Relaxed structures: β-Al0.5In0.5GaO3/β-Al0.75In0.25GaO3 on β-Al0.75In0.25GaO3(−201)

Each layer is strained to the substrate's lattice, and an alloy is one ordered cell. In a superlattice, the layers' middles were held while the interfaces relaxed.

A superlattice of the two layers (Al15Ga24In9O72), relaxed in r2SCAN:
120
Lattice="14.7882 0 0 0 3.037 0 5.9863 0 28.4944" pbc="T T T"
Al 9.808 0 0.009
Al 2.215 1.518 0.047
Al 12.448 1.518 0.039
In 5.062 0 0.051
O 13.105 0 0.988
O 10.748 1.518 0.98
O 3.149 0 1.097
O 8.393 0 1.292
O 0.814 1.518 1.263
O 5.806 1.518 1.264
Ga 14.759 0 1.867
Ga 7.504 1.518 1.893
Ga 10.9 1.518 2.822
Ga 3.448 0 2.968
O 10.105 0 3.495
O 12.57 1.518 3.525
O 2.611 1.518 3.552
O 15.115 0 3.729
O 7.374 1.518 3.761
O 5.041 0 3.913
In 13.216 0 4.786
Al 1.252 1.518 4.777
In 8.467 0 4.856
Al 5.661 1.518 4.858
O 1.863 0 5.747
O 14.364 1.518 5.835
O 6.578 0 5.926
O 4.292 1.518 6.1
O 9.113 1.518 6.114
O 11.618 0 6.205
Ga 3.458 0 6.695
Ga 10.769 1.518 6.814
Ga 14.382 1.518 7.672
Ga 6.905 0 7.791
O 13.533 0 8.281
O 6.071 1.518 8.386
O 16.038 1.518 8.372
O 3.785 0 8.56
O 8.5 0 8.739
O 10.787 1.518 8.652
In 16.684 0 9.631
Al 4.698 1.518 9.59
In 11.917 0 9.664
Al 9.111 1.518 9.71
O 5.307 0 10.568
O 10.024 0 10.741
O 3.033 1.518 10.653
O 7.746 1.518 10.921
O 12.544 1.518 10.932
O 15.061 0 11.013
Ga 6.903 0 11.495
Ga 14.208 1.518 11.6
Ga 3.077 1.518 12.488
Ga 10.351 0 12.587
O 17 0 13.075
O 4.733 1.518 13.189
O 9.533 1.518 13.203
O 7.258 0 13.353
O 14.216 1.518 13.434
O 11.94 0 13.53
In 5.392 0 14.449
In 15.358 0 14.44
Al 8.15 1.518 14.383
Al 12.551 1.518 14.486
O 8.747 0 15.385
O 13.461 0 15.523
O 6.54 1.518 15.462
O 11.192 1.518 15.72
O 16.011 1.518 15.678
O 3.743 0 15.769
Ga 10.343 0 16.284
Ga 17.677 1.518 16.333
Ga 6.671 1.518 17.308
Ga 13.741 0 17.376
O 5.748 0 17.796
O 12.88 1.518 17.973
O 10.527 0 18.16
O 15.377 0 18.23
O 8.247 1.518 18.206
O 17.697 1.518 18.161
In 4.092 0 19.143
Al 11.47 1.518 19.144
Al 8.897 0 19.159
Al 16.027 1.518 19.178
O 12.108 0 20.14
O 9.824 1.518 20.105
O 16.953 0 20.192
O 4.851 1.518 20.331
O 7.453 0 20.366
O 14.629 1.518 20.377
Ga 6.558 1.518 20.915
Ga 13.771 0 20.953
Ga 10.115 1.518 21.952
Ga 17.205 0 22.051
O 9.246 0 22.515
O 16.343 1.518 22.636
O 13.994 0 22.827
O 6.416 1.518 22.772
O 18.84 0 22.899
O 11.706 1.518 22.859
In 7.566 0 23.832
Al 12.353 0 23.811
Al 14.949 1.518 23.831
Al 19.505 1.518 23.819
O 15.589 0 24.818
O 13.298 1.518 24.784
O 5.644 0 24.873
O 10.926 0 25.045
O 8.337 1.518 25.012
O 18.099 1.518 25.053
Ga 10.04 1.518 25.622
Ga 17.252 0 25.653
Ga 13.562 1.518 26.639
Ga 5.9 0 26.749
O 12.698 0 27.208
O 19.812 1.518 27.309
O 17.448 0 27.531
O 9.909 1.518 27.481
O 7.538 0 27.608
O 15.144 1.518 27.563
